Relaxed structures from a DFT study of the aqueous cleavage of the Si-O bond of Si(OH)3-OH by H2O2 (keeping its O-O bond); 3 further explicit waters

They can include metastable forms and fragments. Learned potentials proposed many of the starting structures.

The reactants' complex (12 H, 9 O and 1 Si atoms, singlet), relaxed in B3LYP-D4 in a continuum of water:
22
pbc="F F F"
O -1.144 1.593 -1.833
Si -0.223 0.247 -1.937
O -0.261 -0.264 -3.492
O 1.363 0.469 -1.643
O -0.87 -0.82 -0.864
O -2.498 0.358 0.99
O -1.998 1.694 0.775
O 0.767 -2.449 0.565
O 0.218 1.722 2.22
O 1.953 0.005 0.963
H -1.493 1.79 -0.93
H -1.117 -0.296 -3.943
H 1.672 0.378 -0.707
H -0.286 -1.475 -0.405
H -1.971 -0.171 0.337
H -1.173 1.722 1.352
H 0.334 -2.935 1.285
H 1.281 -3.115 0.08
H 0.859 1.083 1.822
H 0.073 1.408 3.126
H 2.872 -0.013 1.271
H 1.642 -0.93 0.968

The products' complex (12 H, 9 O and 1 Si atoms, singlet), relaxed in B3LYP-D4 in a continuum of water:
22
pbc="F F F"
O 1.562 1.059 -1.578
Si 0.401 1.824 -0.745
O 0.384 3.414 -1.115
O 0.509 1.698 0.87
O -2.628 -0.583 0.749
O -2.167 1.641 -0.63
O -1.006 1.148 -1.354
O 1.349 -0.587 2.072
O 1.345 -1.586 -1.777
O -0.291 -2.005 0.397
H 1.508 0.064 -1.676
H 0.793 4.043 -0.502
H 0.827 0.864 1.295
H -3.362 -1.102 0.386
H -1.824 -1.142 0.611
H -2.407 0.825 -0.096
H 1.162 -0.61 3.025
H 2.3 -0.768 1.993
H 0.899 -1.845 -2.598
H 0.714 -1.82 -1.052
H 0.306 -1.594 1.068
H -0.372 -2.936 0.657

An intermediate (12 H, 9 O and 1 Si atoms, singlet), relaxed in B3LYP-D4 in a continuum of water:
22
pbc="F F F"
O -0.991 1.068 0.173
Si 0.672 1.175 -0.083
O 1.596 -0.084 0.569
O 0.441 0.29 -1.602
O 1.453 2.39 -0.939
O 0.904 2.227 1.375
O 0.243 1.675 2.552
O -0.596 -1.938 -1.587
O 0.932 -2.711 0.362
O -2.704 -0.947 -0.444
H -1.237 1.381 1.058
H 1.973 0.119 1.438
H 1.202 0.33 -2.199
H 1.769 3.132 -0.404
H 0.463 -2.983 1.166
H -0.063 2.483 2.997
H -1.505 -1.705 -1.201
H -0.117 -0.961 -1.65
H 1.209 -1.771 0.523
H -0.077 -2.389 -0.838
H -2.163 -0.144 -0.225
H -3.403 -0.638 -1.04

An intermediate (12 H, 9 O and 1 Si atoms, singlet), relaxed in B3LYP-D4 in a continuum of water:
22
pbc="F F F"
O -1.801 0.77 -0.327
Si -0.195 1.132 -0.558
O 0.895 -0.049 -0.102
O -0.426 0.195 -2.216
O 0.343 2.372 -1.531
O -0.006 2.177 0.856
O -0.495 1.555 2.075
O -1.359 -2.214 -2.093
O 0.005 -2.63 0.207
O 1.96 0.372 2.437
H -2.124 1.03 0.549
H 1.367 0.116 0.744
H 0.357 0.163 -2.788
H 0.62 3.169 -1.054
H -0.542 -2.656 1.006
H 0.326 1.133 2.424
H -2.32 -2.222 -1.958
H -0.817 -0.746 -2.182
H 0.343 -1.702 0.156
H -0.965 -2.497 -1.226
H 2.11 -0.416 2.983
H 2.724 0.948 2.597

An intermediate (12 H, 9 O and 1 Si atoms, singlet), relaxed in B3LYP-D4 in a continuum of water:
22
pbc="F F F"
O 0.525 0.254 -0.589
Si 0.719 0.179 1.068
O 2.012 0.978 1.749
O -0.593 -0.36 1.937
O -0.148 1.883 1.193
O 0.847 -2.479 0.72
O 1.641 -1.33 1.12
O 1.493 -2.001 -1.907
O -2.588 2.044 0.351
O -1.984 0.376 -1.69
H 0.942 -0.477 -1.095
H 2.799 0.43 1.887
H -0.603 -1.323 2.044
H 0.333 2.627 0.795
H -1.924 0.811 -2.554
H 1.045 -2.528 -0.246
H 2.421 -2.093 -2.175
H 0.973 -2.327 -2.659
H -2.526 1.441 -0.436
H -3.214 1.619 0.957
H -1.12 1.951 0.89
H -1.054 0.328 -1.357
